Relaxed point defects in Mg2BeZnTe4 (I-4)

Each is one defect in a periodic cell, named by the atoms that it adds and removes. Nearby atoms may have rearranged, and its site needn't be the most stable one. Unless it was free, the lattice is the bulk crystal's, which may come from another functional.

Te in place of one Mg atom (Be6Mg11Te25Zn6, charge +2), relaxed in r2SCAN:
48
Lattice="3.1128 -9.3383 -6.07 3.1128 9.3383 -6.07 9.3383 -3.1128 6.07" pbc="T T T"
Mg 6.297 -3.159 -9.071
Mg 6.149 3.157 -9.05
Zn 9.386 -0.09 -9.039
Te 4.738 -4.849 -7.522
Te 7.691 -1.371 -7.505
Te 4.751 1.356 -7.515
Be 6.269 -6.179 -6.158
Mg 9.306 -3.141 -6.058
Be 6.223 0.002 -6.065
Mg 9.324 3.111 -6.065
Be 12.376 0.043 -6
Be 6.286 6.169 -5.991
Te 7.548 -4.776 -4.585
Te 4.871 -1.483 -4.633
Te 11.061 -1.489 -4.629
Te 7.592 1.471 -4.633
Te 4.867 4.731 -4.625
Te 4.964 -7.6 -4.529
Te 13.696 -4.855 -4.528
Mg 3.178 0.058 -3.092
Zn 6.247 3.1 -3.058
Zn 12.371 3.067 -3.086
Mg 9.293 6.169 -3.085
Mg 9.348 -6.212 -3.038
Zn 6.228 -3.079 -3.028
Zn 12.385 -3.035 -2.972
Mg 9.319 -0.005 -3.048
Te 10.669 -10.549 -1.556
Te 7.868 -7.966 -1.467
Te 4.587 -4.464 -1.465
Te 1.781 -1.888 -1.549
Te 7.866 -1.744 -1.451
Te 10.813 1.728 -1.46
Te 4.608 1.757 -1.455
Te 7.841 4.484 -1.458
Te 10.801 -4.478 -1.444
Be 9.303 3.077 -0.108
Mg 12.446 -6.203 0
Be 9.328 -3.105 -0.014
Mg 6.252 0.015 -0.022
Mg 12.446 -0.011 0.001
Te 10.697 -7.855 1.44
Te 7.975 -4.582 1.434
Te 4.493 -1.617 1.438
Te 7.998 1.671 1.447
Te 10.694 -1.648 1.451
Zn 9.408 0.045 2.975
Te 9.338 -3.119 6.042

Te in place of one Mg atom (Be6Mg11Te25Zn6, charge +1, atomic moments summing to 0.6 μB), loosely relaxed in r2SCAN:
48
Lattice="3.1128 -9.3383 -6.07 3.1128 9.3383 -6.07 9.3383 -3.1128 6.07" pbc="T T T"
Mg 6.313 -3.137 -9.088
Te 4.768 -4.828 -7.521
Te 7.705 -1.339 -7.536
Te 4.765 1.373 -7.523
Be 6.271 -6.189 -6.102
Mg 3.12 -3.093 -6.061
Mg 9.33 -3.1 -6.094
Be 6.23 0.001 -6.073
Be 12.357 0.116 -6.015
Mg 9.345 3.132 -6.03
Be 6.327 6.134 -6.007
Te 4.943 -7.627 -4.616
Te 7.597 -4.722 -4.618
Te 4.877 -1.469 -4.624
Te 11.061 -1.45 -4.634
Te 7.598 1.471 -4.622
Te 4.88 4.716 -4.625
Te 13.632 -4.894 -4.493
Zn 6.235 -9.338 -3.048
Mg 3.115 -6.23 -3.049
Mg 9.336 -6.191 -3.04
Zn 6.238 -3.094 -3.03
Zn 12.38 -3.003 -2.973
Mg 3.172 0.038 -3.045
Mg 9.32 0.002 -3.023
Zn 6.25 3.095 -3.04
Zn 12.465 3.08 -3.036
Mg 9.342 6.216 -3.037
Te 10.618 -10.45 -1.553
Te 7.827 -7.913 -1.471
Te 4.627 -4.511 -1.467
Te 1.857 -1.931 -1.528
Te 7.864 4.485 -1.459
Te 10.809 -4.467 -1.433
Te 7.871 -1.75 -1.435
Te 10.819 1.743 -1.445
Te 4.619 1.757 -1.439
Te 12.114 5.944 -0.309
Be 9.266 3.048 -0.061
Be 9.333 -3.108 0.019
Mg 6.215 -0.027 0
Mg 12.446 -0.014 0.006
Te 10.711 -7.856 1.449
Te 8.006 -4.582 1.49
Te 4.485 -1.653 1.466
Te 10.704 -1.644 1.482
Te 7.951 1.63 1.452
Zn 9.407 0.06 3.009

Te in place of one Be atom (Be5Mg12Te25Zn6, charge +2), loosely relaxed in r2SCAN:
48
Lattice="3.1128 -9.3383 -6.07 3.1128 9.3383 -6.07 9.3383 -3.1128 6.07" pbc="T T T"
Mg 6.118 -3.226 -9.231
Te 7.908 -1.576 -7.836
Te 4.532 1.59 -7.834
Te 4.746 -4.86 -7.513
Be 6.217 -6.217 -6.078
Mg 15.532 -3.113 -6.079
Te 6.205 -0.024 -6.075
Mg 9.354 -3.194 -6.035
Te 4.873 -7.711 -4.669
Te 11.015 -1.448 -4.693
Te 7.577 -4.764 -4.613
Te 13.785 -4.743 -4.642
Te 4.896 4.723 -4.638
Te 4.621 -1.734 -4.318
Te 7.802 1.679 -4.328
Zn 6.376 -9.25 -3.183
Mg 3.208 -6.116 -3.182
Zn 12.294 -3.181 -3.177
Mg 9.355 -6.229 -3.048
Zn 6.312 -3.259 -2.893
Mg 9.445 -0.092 -2.9
Mg 3.003 0.08 -2.901
Zn 6.158 3.238 -2.892
Te 10.818 -10.692 -1.454
Te 7.866 -7.968 -1.467
Te 10.803 -4.464 -1.451
Te 4.565 -4.535 -1.387
Te 1.615 -1.767 -1.401
Te 7.872 -1.775 -1.412
Te 4.596 1.762 -1.413
Te 10.823 1.778 -1.426
Te 7.912 4.502 -1.426
Mg 12.348 -6.301 -0.075
Be 9.329 -9.352 -0.042
Mg 6.337 -6.17 -0.016
Be 3.114 -3.102 0.007
Be 9.358 -3.112 0.025
Mg 6.258 0.015 0.001
Be 9.325 3.092 0.008
Mg 12.397 0.059 0.055
Te 10.637 -7.871 1.437
Te 4.53 -1.662 1.407
Te 8.022 -4.57 1.479
Te 10.717 -1.633 1.457
Te 7.984 1.635 1.458
Zn 9.35 -6.216 3.05
Mg 6.258 -3.1 3.035
Zn 9.341 0.001 3.034

Te in place of one Be atom (Be5Mg12Te25Zn6, charge +1, atomic moments summing to 0.6 μB), loosely relaxed in r2SCAN:
48
Lattice="3.1128 -9.3383 -6.07 3.1128 9.3383 -6.07 9.3383 -3.1128 6.07" pbc="T T T"
Mg 6.189 -3.189 -9.228
Te 8.022 -1.588 -7.898
Te 4.486 1.686 -7.854
Te 4.766 -4.813 -7.502
Te 5.805 -0.442 -6.414
Be 6.24 -6.179 -6.069
Mg 9.358 -3.192 -6.073
Be 6.234 6.216 -6.057
Mg 15.527 -3.102 -6.046
Mg 9.393 3.069 -5.985
Te 4.887 -7.685 -4.671
Te 10.99 -1.437 -4.728
Te 7.593 -4.725 -4.592
Te 13.783 -4.722 -4.608
Te 4.908 4.704 -4.64
Te 7.668 1.516 -4.464
Te 4.559 -1.77 -4.152
Zn 6.425 -9.224 -3.21
Mg 3.225 -6.096 -3.158
Zn 12.303 -3.091 -3.178
Mg 9.384 -6.182 -3.028
Mg 9.39 -0.031 -2.973
Zn 12.451 3.105 -3.006
Zn 6.256 3.156 -2.978
Zn 6.333 -3.251 -2.822
Mg 2.994 0.099 -2.823
Te 7.89 -7.93 -1.475
Te 7.92 4.497 -1.45
Te 10.826 -10.683 -1.447
Te 10.853 -4.432 -1.432
Te 1.587 -1.778 -1.362
Te 7.929 -1.758 -1.394
Te 4.618 1.807 -1.404
Te 10.804 1.768 -1.42
Te 4.606 -4.565 -1.338
Be 9.323 -9.34 -0.047
Mg 12.386 -6.262 0.001
Be 9.378 -3.115 0.05
Mg 6.284 0.033 -0.029
Be 9.339 3.125 0.008
Mg 12.387 0.068 0.076
Te 10.643 -7.871 1.434
Te 4.567 -1.647 1.373
Te 8.017 -4.588 1.477
Te 10.719 -1.624 1.503
Te 7.99 1.659 1.462
Mg 6.27 -3.093 3.029
Zn 9.345 0.039 3.058

Mg in place of one Te atom (Be6Mg13Te23Zn6, charge +2), relaxed in r2SCAN:
48
Lattice="3.1128 -9.3383 -6.07 3.1128 9.3383 -6.07 9.3383 -3.1128 6.07" pbc="T T T"
Mg 6.228 -3.126 -9.165
Zn 9.471 -0.264 -8.757
Te 4.695 -4.838 -7.572
Te 4.801 1.327 -7.57
Te 7.647 -1.463 -7.438
Be 6.499 -5.811 -6.42
Mg 15.341 -3.167 -6.08
Be 6.187 6.201 -6.095
Mg 9.375 -3.141 -5.992
Be 6.208 0.004 -6.049
Mg 9.299 3.139 -6.04
Mg 5.716 -8.405 -5.232
Te 7.549 -4.774 -4.569
Te 13.747 -4.793 -4.581
Te 4.839 -1.461 -4.627
Te 11.119 -1.47 -4.61
Te 7.598 1.445 -4.613
Te 4.864 4.729 -4.641
Mg 3.164 -6.309 -3.086
Mg 9.371 -6.263 -3.052
Mg 3.059 0.002 -3.106
Zn 6.326 3.165 -3.108
Zn 6.173 -3.066 -3.031
Zn 12.42 -3.125 -3.006
Mg 9.371 -0.003 -3.03
Mg 9.366 6.224 -3.007
Te 10.805 -10.647 -1.459
Te 4.562 -4.499 -1.491
Te 10.774 -4.489 -1.459
Te 7.86 -1.761 -1.487
Te 4.558 1.738 -1.454
Te 10.836 1.757 -1.461
Te 7.862 -7.938 -1.413
Te 1.626 -1.669 -1.393
Te 7.86 4.485 -1.444
Mg 12.483 -0.017 -0.07
Be 9.357 -9.315 0.039
Mg 12.432 -6.184 -0.005
Be 9.309 -3.124 -0.026
Mg 6.301 -0.005 -0.026
Be 9.341 3.09 -0.03
Te 7.97 -4.581 1.45
Te 4.452 -1.603 1.425
Te 10.705 -1.637 1.377
Te 7.983 1.628 1.424
Te 10.768 -7.877 1.467
Zn 9.338 -6.22 3.028
Zn 9.344 -0.05 2.956

Mg in place of one Te atom (Be6Mg13Te23Zn6, charge +4), relaxed in r2SCAN:
48
Lattice="3.1128 -9.3383 -6.07 3.1128 9.3383 -6.07 9.3383 -3.1128 6.07" pbc="T T T"
Mg 6.151 -3.134 -9.179
Mg 5.765 3.505 -8.765
Zn 9.504 -0.48 -8.6
Te 4.648 -4.864 -7.561
Te 4.738 1.358 -7.519
Te 7.56 -1.508 -7.388
Be 6.512 -5.839 -6.546
Be 12.395 -0.017 -6.078
Be 6.073 6.265 -6.089
Mg 9.311 -3.196 -5.973
Mg 3.139 -3.11 -5.989
Be 6.183 0.043 -6.016
Mg 9.222 3.166 -6.022
Te 11.044 -1.461 -4.658
Te 4.832 -1.434 -4.589
Te 7.56 1.471 -4.606
Te 4.821 4.76 -4.63
Mg 7.874 -7.845 -4.545
Te 7.445 -4.919 -4.539
Te 13.611 -4.834 -4.542
Mg 2.967 -0.012 -3.093
Mg 9.365 0.042 -3.072
Zn 12.296 3.138 -3.056
Zn 6.264 3.172 -3.103
Zn 6.087 -3.059 -3.013
Zn 12.406 -3.021 -3.044
Mg 9.544 -6.045 -2.86
Te 7.985 -1.902 -1.621
Te 10.719 -10.669 -1.466
Te 7.796 -7.882 -1.509
Te 1.544 -1.735 -1.482
Te 4.559 1.681 -1.478
Te 7.795 4.518 -1.474
Te 4.533 -4.386 -1.386
Te 10.738 1.759 -1.413
Te 10.922 -4.392 -1.315
Mg 11.91 5.82 -0.36
Mg 6.43 -0.178 -0.3
Be 9.315 -3.135 0.043
Mg 12.389 -0.004 0.003
Be 9.203 3.107 -0.04
Te 10.574 -7.796 1.385
Te 7.874 -4.538 1.441
Te 10.619 -1.596 1.439
Te 4.359 -1.443 1.37
Te 7.778 1.595 1.424
Mg 6.124 -3.048 2.981
Zn 9.25 -0.053 3.006

Mg in place of one Te atom (Be6Mg13Te23Zn6, charge -2), relaxed in r2SCAN:
48
Lattice="3.1128 -9.3383 -6.07 3.1128 9.3383 -6.07 9.3383 -3.1128 6.07" pbc="T T T"
Mg 6.159 0.258 -11.726
Mg 6.227 -3.155 -9.173
Zn 8.35 0.976 -8.176
Te 4.826 -4.913 -7.541
Te 4.747 1.291 -7.513
Te 7.623 -1.521 -7.43
Be 6.428 -6.27 -6.164
Mg 3.164 -3.2 -6.058
Mg 9.422 -3.111 -6.048
Be 6.158 -0.121 -6.047
Mg 5.729 -8.201 -4.772
Te 7.698 1.419 -4.78
Te 4.891 4.77 -4.738
Te 13.743 -4.838 -4.643
Te 7.679 -4.738 -4.636
Te 11.196 -1.502 -4.614
Te 4.796 -1.499 -4.544
Mg 3.419 -6.837 -3.331
Zn 6.349 3.112 -3.25
Mg 9.381 -0.035 -3.109
Mg 9.321 -6.303 -3.044
Zn 6.208 -3.185 -3.042
Zn 12.457 -3.207 -2.994
Mg 3.071 0.041 -2.983
Te 4.49 -4.531 -1.58
Te 4.748 1.816 -1.636
Te 7.891 4.515 -1.561
Te 10.85 -10.743 -1.493
Te 7.885 -1.771 -1.507
Te 10.818 1.741 -1.517
Te 8.003 -8.086 -1.422
Te 10.806 -4.569 -1.423
Te 1.512 -1.605 -1.389
Mg 6.271 -6.226 -0.238
Be 3.113 -3.035 -0.14
Mg 6.187 -0.031 -0.089
Mg 12.473 -0.009 -0.072
Be 9.299 3.094 -0.08
Be 9.508 -9.33 0.028
Be 9.333 -3.147 -0.025
Te 7.926 -4.594 1.399
Te 10.712 -1.634 1.398
Te 4.313 -1.48 1.367
Te 7.95 1.595 1.383
Te 10.885 -7.971 1.56
Mg 6.156 -2.975 2.911
Zn 9.415 -6.202 2.994
Zn 9.358 -0.003 3.023

Mg in place of one Te atom (Be6Mg13Te23Zn6, charge -4), loosely relaxed in r2SCAN:
48
Lattice="3.1128 -9.3383 -6.07 3.1128 9.3383 -6.07 9.3383 -3.1128 6.07" pbc="T T T"
Mg 6.227 -3.132 -9.189
Zn 7.091 0.816 -9.087
Te 4.792 -4.876 -7.58
Te 7.606 -1.503 -7.456
Te 4.756 1.26 -7.494
Mg 8.609 2.224 -7.313
Mg 9.37 -3.156 -6.082
Mg 3.201 3.134 -6.14
Mg 3.132 -3.293 -5.995
Be 6.12 -0.184 -5.995
Mg 3.536 -8.91 -5.607
Be 5.689 -6.131 -5.591
Te 7.657 1.365 -4.784
Te 13.849 -4.763 -4.717
Te 4.94 4.759 -4.679
Te 7.623 -4.737 -4.573
Te 11.173 -1.543 -4.64
Te 4.784 -1.579 -4.51
Mg 6.208 -8.252 -4.252
Mg 3.908 -6.016 -3.787
Zn 6.354 3.013 -3.168
Mg 9.427 0.007 -3.141
Mg 9.335 -6.247 -2.972
Zn 12.514 -3.243 -3.017
Zn 6.278 -3.153 -2.94
Mg 3.168 0.049 -2.934
Te 8.046 -8.161 -1.541
Te 7.998 -1.719 -1.474
Te 4.742 1.799 -1.513
Te 10.847 1.762 -1.495
Te 7.928 4.493 -1.539
Te 11.002 -10.772 -1.362
Te 10.87 -4.56 -1.39
Te 4.577 -4.436 -1.42
Te 1.606 -1.603 -1.346
Mg 6.243 -0.037 -0.091
Be 9.501 -9.339 0.017
Be 9.397 -3.135 0.043
Be 3.181 -3.017 -0.025
Be 9.343 3.102 -0.022
Te 7.95 -4.593 1.332
Te 10.799 -1.607 1.431
Te 7.958 1.63 1.421
Te 4.51 -1.573 1.46
Te 10.697 -7.891 1.62
Zn 9.36 -6.032 3.002
Mg 6.353 -3.055 2.978
Zn 9.352 -0.002 3.023

Mg in place of one Te atom (Be6Mg13Te23Zn6, charge +3, atomic moments summing to 0.3 μB), relaxed in r2SCAN:
48
Lattice="3.1128 -9.3383 -6.07 3.1128 9.3383 -6.07 9.3383 -3.1128 6.07" pbc="T T T"
Mg 6.223 -3.142 -9.134
Mg 5.94 3.367 -8.813
Zn 9.57 -0.319 -8.683
Te 4.714 -4.872 -7.54
Te 7.643 -1.434 -7.461
Te 4.751 1.315 -7.528
Be 6.517 -5.862 -6.405
Be 6.211 6.215 -6.053
Mg 9.33 -3.133 -5.974
Be 6.227 0.022 -6.045
Be 12.437 0.024 -6.014
Mg 9.309 3.132 -6.025
Te 4.874 -1.477 -4.65
Te 7.545 -4.804 -4.562
Te 11.097 -1.462 -4.611
Te 7.616 1.448 -4.609
Te 4.858 4.75 -4.645
Te 13.731 -4.808 -4.537
Mg 3.102 0.015 -3.193
Zn 6.397 3.232 -3.172
Mg 9.383 -6.253 -3.052
Zn 6.203 -3.067 -3.054
Zn 12.343 3.116 -3.116
Zn 12.383 -3.107 -3.014
Mg 9.391 0.018 -3.011
Mg 9.376 6.227 -2.942
Te 7.88 -1.764 -1.506
Te 4.599 1.728 -1.489
Te 10.809 -10.622 -1.431
Te 7.879 -7.915 -1.401
Te 10.777 -4.487 -1.45
Te 4.614 -4.421 -1.417
Te 1.663 -1.665 -1.425
Te 10.847 1.782 -1.428
Te 7.847 4.496 -1.412
Mg 12.093 6.025 -0.151
Mg 12.459 -6.176 -0.028
Be 9.315 -3.117 -0.036
Mg 6.368 0.001 -0.041
Mg 12.449 -0.025 -0.019
Be 9.328 3.092 0.001
Mg 2.8 0.435 0.321
Te 10.715 -7.803 1.436
Te 7.933 -4.527 1.447
Te 4.496 -1.591 1.449
Te 10.677 -1.636 1.392
Te 7.993 1.622 1.447
Zn 9.361 -0.038 2.979

Mg in place of one Te atom (Be6Mg13Te23Zn6, charge -1, atomic moments summing to 0.3 μB), relaxed in r2SCAN:
48
Lattice="3.1128 -9.3383 -6.07 3.1128 9.3383 -6.07 9.3383 -3.1128 6.07" pbc="T T T"
Mg 6.208 0.172 -11.964
Mg 6.241 -3.116 -9.176
Zn 8.436 0.971 -8.181
Te 4.783 -4.885 -7.583
Te 4.771 1.293 -7.542
Te 7.652 -1.496 -7.426
Be 6.352 -6.205 -6.246
Mg 3.158 3.105 -6.153
Mg 3.132 -3.2 -6.051
Mg 9.381 -3.165 -6.036
Be 6.164 -0.113 -6.048
Mg 5.674 -8.283 -4.791
Te 13.788 -4.788 -4.662
Te 7.654 1.432 -4.726
Te 4.893 4.775 -4.715
Te 7.601 -4.817 -4.619
Te 4.805 -1.514 -4.567
Te 11.157 -1.525 -4.622
Mg 3.501 -6.687 -3.167
Zn 6.315 3.132 -3.19
Mg 9.38 -0.029 -3.102
Mg 9.337 -6.307 -3.025
Zn 6.201 -3.175 -3.037
Zn 12.459 -3.194 -3.012
Mg 3.064 0.012 -3.032
Te 4.686 1.775 -1.599
Te 10.828 -10.722 -1.513
Te 4.522 -4.496 -1.513
Te 7.891 -1.784 -1.52
Te 10.828 1.736 -1.515
Te 7.892 4.506 -1.542
Te 7.991 -8.048 -1.374
Te 10.814 -4.561 -1.435
Te 1.542 -1.668 -1.448
Mg 6.267 -6.205 -0.142
Be 3.114 -3.021 -0.101
Mg 6.23 -0.04 -0.092
Be 9.337 3.105 -0.076
Be 9.476 -9.359 0.047
Be 9.339 -3.148 -0.032
Te 7.951 -4.582 1.427
Te 10.72 -1.632 1.38
Te 4.32 -1.434 1.378
Te 7.96 1.618 1.376
Te 10.895 -8.019 1.561
Mg 6.145 -2.984 2.92
Zn 9.407 -6.253 2.97
Zn 9.345 -0.012 2.981

Mg in place of one Te atom (Be6Mg13Te23Zn6, charge -3, atomic moments summing to 0.3 μB), relaxed in r2SCAN:
48
Lattice="3.1128 -9.3383 -6.07 3.1128 9.3383 -6.07 9.3383 -3.1128 6.07" pbc="T T T"
Mg 6.495 0.228 -11.627
Mg 6.205 -3.119 -9.158
Zn 7.071 0.799 -9.031
Te 4.805 -4.859 -7.507
Te 4.758 1.256 -7.517
Te 7.569 -1.467 -7.429
Mg 8.575 2.235 -7.238
Mg 3.194 3.134 -6.17
Mg 9.432 -3.065 -6.123
Be 6.079 -0.158 -5.959
Be 6.164 -6.239 -5.817
Te 13.783 -4.794 -4.682
Te 7.573 1.394 -4.704
Te 4.898 4.776 -4.684
Te 7.721 -4.649 -4.594
Te 11.187 -1.48 -4.646
Te 4.757 -1.543 -4.47
Mg 6.218 -8.317 -4.142
Mg 4.15 -6.142 -3.97
Mg 9.402 0.021 -3.136
Zn 6.254 3.089 -3.12
Mg 9.336 -6.239 -2.972
Zn 12.467 -3.198 -3.027
Zn 6.287 -3.126 -2.941
Mg 3.097 0.06 -2.915
Te 8.024 -8.143 -1.538
Te 4.555 -4.459 -1.522
Te 7.96 -1.688 -1.457
Te 10.85 1.762 -1.516
Te 7.909 4.488 -1.539
Te 10.998 -10.799 -1.374
Te 10.827 -4.5 -1.41
Te 4.621 1.842 -1.401
Te 1.579 -1.631 -1.348
Be 3.174 -3.042 -0.071
Be 9.535 -9.329 -0.01
Mg 12.43 -6.282 0.034
Mg 6.224 -0.024 -0.017
Be 9.327 3.081 -0.043
Be 9.365 -3.115 0.058
Te 7.961 -4.641 1.316
Te 10.794 -1.588 1.431
Te 7.971 1.624 1.448
Te 4.488 -1.614 1.452
Te 10.838 -7.945 1.575
Zn 9.4 -6.102 2.956
Mg 6.369 -3.096 2.96
Zn 9.38 -0.006 3.062

Mg in place of one Te atom (Be6Mg13Te23Zn6, charge -5, atomic moments summing to 0.3 μB), loosely relaxed in r2SCAN:
48
Lattice="3.1128 -9.3383 -6.07 3.1128 9.3383 -6.07 9.3383 -3.1128 6.07" pbc="T T T"
Mg 6.216 -3.059 -9.229
Zn 7.178 0.693 -9.219
Te 4.742 -4.793 -7.631
Te 4.751 1.265 -7.508
Te 7.611 -1.489 -7.443
Mg 8.581 2.141 -7.343
Mg 9.369 -3.139 -6.052
Mg 3.188 3.103 -6.127
Mg 3.101 -3.265 -6.002
Be 6.111 -0.164 -6.001
Mg 3.955 -8.5 -5.784
Be 5.522 -6.289 -5.756
Te 7.644 1.372 -4.764
Te 13.828 -4.737 -4.744
Te 4.93 4.749 -4.665
Te 7.578 -4.744 -4.638
Te 11.175 -1.54 -4.602
Te 4.769 -1.564 -4.507
Mg 6.409 -8.203 -4.181
Mg 3.948 -6.076 -3.75
Mg 9.409 0.009 -3.121
Zn 6.339 2.995 -3.127
Mg 9.238 -6.267 -2.994
Zn 12.508 -3.278 -3.002
Zn 6.277 -3.167 -2.966
Mg 3.114 0.043 -2.929
Te 7.972 -1.724 -1.467
Te 4.679 1.799 -1.518
Te 10.831 1.754 -1.464
Te 7.917 4.503 -1.524
Te 11.006 -10.764 -1.353
Te 8.073 -8.166 -1.435
Te 10.814 -4.575 -1.403
Te 4.615 -4.465 -1.411
Te 1.617 -1.619 -1.316
Mg 6.195 -0.031 -0.103
Be 9.377 -3.151 0.05
Be 3.198 -3.048 -0.023
Be 9.317 3.113 0.012
Be 9.533 -9.351 0.082
Te 7.968 -4.622 1.367
Te 10.753 -1.603 1.446
Te 7.895 1.636 1.406
Te 4.552 -1.634 1.474
Te 10.747 -7.898 1.669
Zn 9.38 -6.053 3.041
Mg 6.385 -3.072 3.002
Zn 9.294 0.038 3.02

Zn in place of one Te atom (Be6Mg12Te23Zn7, charge -2), relaxed in r2SCAN:
48
Lattice="3.1128 -9.3383 -6.07 3.1128 9.3383 -6.07 9.3383 -3.1128 6.07" pbc="T T T"
Mg 6.17 0.346 -11.844
Mg 6.47 2.392 -9.316
Mg 6.237 -3.039 -9.152
Te 4.786 -4.824 -7.597
Te 7.688 -1.368 -7.471
Te 4.704 1.274 -7.448
Be 6.338 -6.238 -6.222
Mg 9.36 -3.074 -6.054
Mg 3.113 -3.21 -6.029
Be 6.176 -0.103 -6.018
Zn 5.22 -7.65 -4.966
Te 13.761 -4.754 -4.664
Te 7.637 -4.739 -4.653
Te 7.633 1.436 -4.674
Te 4.857 4.779 -4.681
Te 11.14 -1.499 -4.572
Te 4.801 -1.525 -4.545
Zn 6.305 3.145 -3.157
Mg 9.273 -6.279 -3.031
Zn 6.181 -3.229 -3.016
Zn 12.429 -3.216 -2.975
Mg 3.056 0.018 -2.997
Mg 9.332 -0.038 -3.041
Zn 5.754 -8.572 -2.77
Te 4.685 1.8 -1.607
Te 10.763 -10.675 -1.516
Te 4.499 -4.604 -1.529
Te 7.815 -1.775 -1.454
Te 10.794 1.751 -1.48
Te 7.865 4.548 -1.519
Te 10.771 -4.561 -1.399
Te 1.526 -1.634 -1.378
Te 7.971 -7.962 -1.282
Be 3.1 -3.06 -0.088
Be 9.294 3.135 -0.051
Mg 6.238 -6.19 -0.041
Be 9.301 -3.129 0.005
Mg 6.122 -0.012 -0.024
Mg 12.444 0.012 -0.024
Be 9.452 -9.318 0.092
Te 10.675 -1.614 1.433
Te 4.264 -1.467 1.427
Te 7.913 1.643 1.385
Te 7.936 -4.557 1.485
Te 10.87 -7.994 1.618
Mg 6.101 -2.949 2.917
Zn 9.417 -6.217 3.037
Zn 9.304 0.048 3.022

Zn in place of one Te atom (Be6Mg12Te23Zn7, charge -4), loosely relaxed in r2SCAN:
48
Lattice="3.1128 -9.3383 -6.07 3.1128 9.3383 -6.07 9.3383 -3.1128 6.07" pbc="T T T"
Mg 6.405 0.24 -11.71
Mg 6.237 -3.038 -9.187
Zn 8.511 0.451 -9.186
Te 4.747 -4.723 -7.584
Te 4.784 1.375 -7.522
Te 7.614 -1.431 -7.409
Mg 9.405 -3.065 -6.054
Be 6.218 -6.039 -6.049
Mg 3.086 -3.127 -5.988
Be 6.136 -0.049 -6.016
Zn 5.302 -7.715 -5.094
Te 13.766 -4.75 -4.671
Te 7.652 1.442 -4.686
Te 4.855 4.743 -4.67
Te 7.666 -4.633 -4.576
Te 11.153 -1.463 -4.58
Te 4.751 -1.415 -4.481
Mg 3.596 -6.693 -3.47
Zn 6.274 3.089 -3.101
Mg 9.235 -6.288 -2.974
Zn 6.188 -3.117 -2.974
Zn 12.495 -3.139 -2.991
Mg 9.327 -0.026 -3.041
Mg 3.01 0.083 -2.803
Te 4.527 -4.568 -1.539
Te 10.785 1.724 -1.451
Te 4.626 1.901 -1.455
Te 7.898 4.516 -1.492
Te 10.859 -10.782 -1.45
Te 7.924 -8.133 -1.446
Te 10.785 -4.49 -1.426
Te 1.531 -1.74 -1.381
Te 7.808 -1.685 -1.386
Mg 6.259 -6.316 -0.219
Be 3.164 -3.12 -0.064
Be 9.472 -9.309 0.006
Be 9.303 -3.116 0.022
Mg 12.455 -0.039 -0.019
Be 9.284 3.102 -0.009
Mg 6.016 0.014 0.106
Te 7.981 -4.676 1.382
Te 4.433 -1.742 1.484
Te 10.678 -1.624 1.487
Te 7.896 1.636 1.456
Te 10.827 -7.967 1.552
Mg 6.285 -3.099 2.931
Zn 9.441 -6.284 3.005
Zn 9.299 0.029 3.102

Zn in place of one Te atom (Be6Mg12Te23Zn7, charge -1, atomic moments summing to 0.4 μB), relaxed in r2SCAN:
48
Lattice="3.1128 -9.3383 -6.07 3.1128 9.3383 -6.07 9.3383 -3.1128 6.07" pbc="T T T"
Mg 6.238 -3.045 -9.166
Mg 6.569 2.621 -9.1
Zn 8.76 0.606 -8.794
Te 4.754 -4.804 -7.63
Te 4.735 1.292 -7.473
Te 7.654 -1.422 -7.417
Be 6.244 -6.234 -6.292
Mg 3.127 -9.141 -5.987
Mg 9.342 -3.136 -6.021
Be 6.163 -0.091 -6.003
Zn 5.238 -7.685 -4.922
Te 7.553 -4.802 -4.655
Te 13.804 -4.711 -4.67
Te 7.62 1.441 -4.659
Te 4.869 4.783 -4.669
Te 4.788 -1.524 -4.561
Te 11.105 -1.497 -4.582
Zn 6.302 3.148 -3.138
Mg 9.276 -6.275 -3.038
Zn 6.2 -3.181 -3.034
Zn 12.438 -3.174 -3
Mg 3.063 0.027 -3.029
Mg 9.325 -0.027 -3.028
Te 4.656 1.798 -1.602
Te 10.789 -10.662 -1.5
Te 4.552 -4.533 -1.464
Te 10.804 1.746 -1.472
Te 7.872 4.546 -1.51
Te 10.777 -4.544 -1.427
Te 7.817 -1.768 -1.447
Te 1.577 -1.683 -1.43
Te 7.907 -7.979 -1.34
Be 9.326 3.153 -0.056
Mg 12.435 -6.307 0.024
Mg 6.258 -6.196 0.005
Be 9.308 -3.132 -0.003
Be 3.107 -3.037 -0.029
Mg 6.132 0.004 -0.026
Mg 12.461 0.014 -0.026
Be 9.407 -9.331 0.072
Te 10.682 -1.614 1.413
Te 7.931 1.664 1.375
Te 7.963 -4.563 1.502
Te 4.251 -1.411 1.474
Te 10.877 -8.027 1.586
Mg 6.111 -2.951 2.941
Zn 9.407 -6.267 3.031
Zn 9.309 0.048 2.984
